Relaxed surfaces of Bi3LiS5 (C2/m)

Miller indices refer to the conventional cell with roughly a = 13.2 Å, b = 4.0 Å, c = 16.5 Å, beta = 94.3°. A slab's termination, or an adsorbate's site, needn't be the most stable one. Unless it was free, the lattice is the bulk crystal's, which may come from another functional.

A (001) slab (12 Bi, 4 Li and 20 S atoms), relaxed in r2SCAN+rVV10:
36
Lattice="6.8074 0 0 2.3335 7.6221 0 0 0 31.0334" pbc="T T F"
Li 6.557 0.048 7.915
S 5.766 2.323 8.117
S 6.939 6.293 8.132
Bi 3.631 0.988 9.023
Bi 4.762 4.733 9.034
S 3.508 7.202 9.779
S 2.414 3.497 9.908
Bi 6.968 2.043 10.841
Bi 8.129 5.819 10.825
S 4.562 0.728 11.425
S 5.706 4.473 11.409
S 1.035 1.759 13.31
S 2.223 5.582 13.308
Bi 3.418 3.121 13.743
Bi 4.614 6.931 13.779
S 4.466 0.72 14.944
S 5.629 4.526 14.93
Li 6.821 2.08 15.517
Li 7.988 5.891 15.517
S 2.369 3.44 16.089
S 3.54 7.256 16.104
Bi 3.418 1.039 17.29
Bi 4.555 4.851 17.254
S 5.801 2.401 17.724
S 6.946 6.2 17.726
S 2.274 3.431 19.609
S 3.463 7.309 19.624
Bi 6.675 2.116 20.192
Bi 7.848 5.962 20.208
S 4.421 0.663 21.126
S 5.661 4.579 21.255
Bi 3.205 3.172 22.01
Bi 4.407 7.049 21.999
S 1.07 1.836 22.916
S 2.23 5.488 22.901
Li 7.086 4.112 23.119

A (001) slab (6 Bi, 2 Li and 10 S atoms), relaxed in r2SCAN+rVV10 with the first 6 atoms held:
18
Lattice="3.9857 0 0 -1.9928 6.5092 0 0 0 29.2385" pbc="T T F"
S 0 6.002 11.713
S 0 2.366 13.508
Bi 1.993 0.563 14.117
S 1.993 5.378 15.34
Bi 0 3.517 15.998
S 1.993 1.747 16.904
S 1.993 1.565 7.066
Bi 0 3.202 7.613
S 1.993 5.251 8.855
Li 1.993 0.321 9.184
S 0 2.363 10.062
Bi 1.993 4.058 11.051
Li 1.993 6.468 17.675
S -0.002 4.763 18.821
Bi 1.992 2.735 19.471
S -0.001 0.993 20.089
Bi -0.002 5.616 21.288
S 1.992 4.02 22.044

A (11-1) slab (18 Bi, 6 Li and 30 S atoms), relaxed in r2SCAN+rVV10:
54
Lattice="6.8074 0 0 -2.3055 16.9312 0 0 0 25.0152" pbc="T T F"
S 4.269 4.19 7.321
S 1.085 8.819 7.293
Bi 3.182 1.818 7.432
S -0.29 15.924 7.645
S 4.512 10.642 7.77
Bi -1.431 13.101 7.871
Bi 1.98 6.695 8.341
S 1.01 2.476 8.632
Li -0.969 8.833 8.829
S 3.357 14.255 8.906
Li -2.214 16.893 8.909
Bi 2.306 10.418 9.103
S 4.482 1.156 9.582
Bi 5.443 3.995 9.607
S -0.3 6.466 9.592
Bi 0.851 15.529 9.869
S 3.227 8.182 10.096
S -0.191 12.939 10.169
S 3.268 4.841 10.995
Bi 2.095 2.387 11.128
S -0.029 9.537 11.136
S -1.238 16.556 11.271
Bi 4.354 13.838 11.472
S 3.469 11.335 11.617
Bi 0.984 7.349 12.035
S -0.14 3.073 12.316
Li 5.641 0.779 12.508
Li 4.488 9.245 12.508
S 2.308 15.417 12.699
Bi 1.184 11.141 12.98
S 5.507 7.155 13.398
Bi 4.621 4.652 13.543
S 3.407 1.934 13.744
S 2.197 8.953 13.879
Bi 0.074 16.103 13.887
S -1.1 13.649 14.02
S 2.359 5.551 14.847
S -1.059 10.308 14.919
Bi 1.318 2.961 15.147
S -0.008 0.402 15.433
S 2.468 12.024 15.423
Bi 3.533 14.495 15.408
Bi -0.138 8.072 15.912
Li 4.382 1.597 16.106
S 5.619 4.235 16.109
Li 3.137 9.657 16.186
S 1.158 16.014 16.383
Bi 0.188 11.795 16.674
Bi 3.6 5.389 17.144
S 4.464 7.848 17.246
S 2.459 2.566 17.37
Bi -1.014 16.672 17.584
S 1.083 9.671 17.722
S 4.707 14.3 17.695

A (110) slab (36 Bi, 12 Li and 60 S atoms), relaxed in r2SCAN+rVV10:
108
Lattice="13.6149 0 0 -1.1387 16.5771 0 0 0 25.8906" pbc="T T F"
S 8.217 2.755 7.731
S 1.298 8.735 7.739
S 8.07 8.727 7.748
S 1.241 2.543 7.766
Li 0.096 0.465 7.942
S 1.2 12.221 7.958
S 8.022 12.227 7.959
Bi 2.235 6.492 8.435
Bi 8.97 6.456 8.435
Bi 2.272 14.592 8.352
Bi 9.012 14.602 8.405
S 4.722 10.329 8.558
S 11.529 10.303 8.564
S 4.653 0.803 8.747
S 11.518 0.808 8.771
Bi 5.988 3.284 8.907
Bi 12.744 3.347 9.079
Bi 5.732 12.614 9.137
Bi 12.529 12.586 9.142
Li 5.998 8.371 9.297
Li 12.835 8.372 9.279
S -0.05 5.938 9.474
S 6.692 5.927 9.488
S 0.14 15.527 9.47
S 6.944 15.549 9.62
Bi 9.195 10.021 9.768
Bi 2.403 10.055 9.765
Bi 2.555 1.748 9.933
Bi 9.254 1.797 9.879
S 3.439 4.184 10.522
S 3.333 7.622 10.459
S 10.118 7.592 10.452
S 10.218 4.182 10.585
S 3.409 14.124 10.57
S 10.246 14.139 10.58
Li 4.424 16.559 10.991
Li 12.256 0.011 11.106
S 6.73 2.44 11.268
S -0.097 2.427 11.418
S 6.718 12.199 11.513
S 0.014 8.711 11.626
S 6.824 8.723 11.63
S -0.13 12.214 11.554
Bi 7.825 14.765 12.046
Bi 1.05 6.404 12.113
Bi 7.839 6.406 12.092
Bi 0.996 14.741 12.063
S 3.466 10.417 12.549
S 3.391 0.656 12.638
S 10.29 10.402 12.552
S 10.201 0.652 12.666
Bi 4.569 3.584 12.8
Bi 11.33 3.562 12.865
Li 11.287 8.147 12.931
Li 4.496 8.19 12.96
Bi 4.453 12.775 13.026
Bi 11.214 12.753 13.091
S 5.582 15.684 13.225
S 5.493 5.935 13.339
S 12.318 5.92 13.341
S 12.392 15.681 13.253
Bi 1.173 1.596 13.828
Bi 7.958 1.572 13.844
Bi 1.119 9.932 13.777
Bi 7.945 9.931 13.798
S 2.298 4.123 14.337
S 2.154 7.626 14.264
S 8.959 7.613 14.261
S 9.066 4.137 14.378
S 2.265 13.909 14.473
S 9.054 13.896 14.623
Li 3.528 16.326 14.784
Li 10.221 16.354 14.9
S 5.537 2.197 15.31
S 12.374 2.213 15.321
S 5.565 12.155 15.306
S 5.665 8.745 15.439
S 12.45 8.715 15.432
S 12.344 12.153 15.368
Bi 6.529 14.54 16.012
Bi -0.386 14.589 15.958
Bi -0.235 6.282 16.126
Bi 6.588 6.315 16.123
S 8.839 0.787 16.271
S 2.028 0.81 16.42
S 2.218 10.399 16.416
S 9.091 10.409 16.403
Li 2.949 7.965 16.611
Li 9.785 7.966 16.594
Bi 3.255 3.75 16.748
Bi 10.051 3.723 16.753
Bi 3.04 12.99 16.811
Bi 9.796 13.053 16.983
S 4.265 15.528 17.12
S 11.131 15.533 17.144
S 4.254 6.034 17.327
S 11.061 6.007 17.333
Bi -0.103 1.745 17.538
Bi 6.771 1.735 17.486
Bi -0.067 9.844 17.456
Bi 6.813 9.881 17.456
S 0.968 4.116 17.933
S 7.762 4.109 17.932
Li 2.072 15.872 17.949
S 7.713 7.609 18.142
S 0.927 13.794 18.125
S 0.871 7.601 18.151
S 7.566 13.582 18.16

A (10-1) slab (24 Bi, 8 Li and 40 S atoms), relaxed in r2SCAN+rVV10 with the first 26 atoms held:
72
Lattice="7.9713 0 0 0 20.361 0 0 0 25.0567" pbc="T T F"
S 1.993 5.215 10.812
S 5.978 5.215 10.812
S 0 16.899 11.094
S 3.986 16.899 11.094
Bi 1.993 9.877 11.179
Bi 5.978 9.877 11.179
Bi 0 19.751 11.599
Bi 3.986 19.751 11.599
S 0 7.928 11.825
S 3.986 7.928 11.825
S 0 2.085 12.108
S 3.986 2.085 12.108
S 1.993 13.954 12.528
S 5.978 13.954 12.528
Li 1.993 6.399 13.012
Li 5.978 6.399 13.012
Li 1.993 16.58 13.012
Li 5.978 16.58 13.012
S 1.993 19.205 13.496
S 5.978 19.205 13.496
S 0 10.713 13.916
S 3.986 10.713 13.916
S 0 4.871 14.199
S 3.986 4.871 14.199
Bi 0 13.409 14.425
Bi 3.986 13.409 14.425
S 0 17.863 7.331
Li 0 0.141 8.084
Li 3.986 0.584 8.241
S 0 2.641 8.198
S 3.986 2.915 8.236
Li 0 9.822 8.199
Li 3.986 9.867 8.266
S 1.953 14.52 8.623
S 6.018 14.52 8.623
S 1.989 8.656 8.825
S 5.982 8.656 8.825
Bi 1.837 17.18 9.062
Bi 6.135 17.18 9.062
S 2.057 20.037 9.53
S 5.914 20.037 9.53
Bi 3.986 6.547 9.658
Bi 0 6.571 9.664
S 0 11.382 9.949
Bi 1.979 2.586 10.022
Bi 5.992 2.586 10.022
S 3.986 11.408 10.008
Bi 0 13.953 10.44
Bi 3.986 14.134 10.437
Bi 1.982 2.914 14.817
Bi 5.989 2.914 14.817
S 2.008 7.632 15.076
S 5.963 7.632 15.076
S 0 16.317 15.157
S 3.986 16.346 15.201
Bi 0 19.469 15.634
Bi 3.986 19.477 15.664
Bi 1.827 10.04 15.83
Bi 6.145 10.04 15.83
S 0 1.578 16.262
S 3.986 1.582 16.267
S 1.978 13.304 16.33
S 5.993 13.304 16.33
Bi 0 6.205 16.397
Bi 3.986 5.893 16.52
Bi 1.99 16.046 16.886
Bi 5.982 16.046 16.886
S 1.975 4.262 17.094
S 5.996 4.262 17.094
S 1.988 18.727 17.352
S 5.984 18.727 17.352
S 0 9.491 17.604
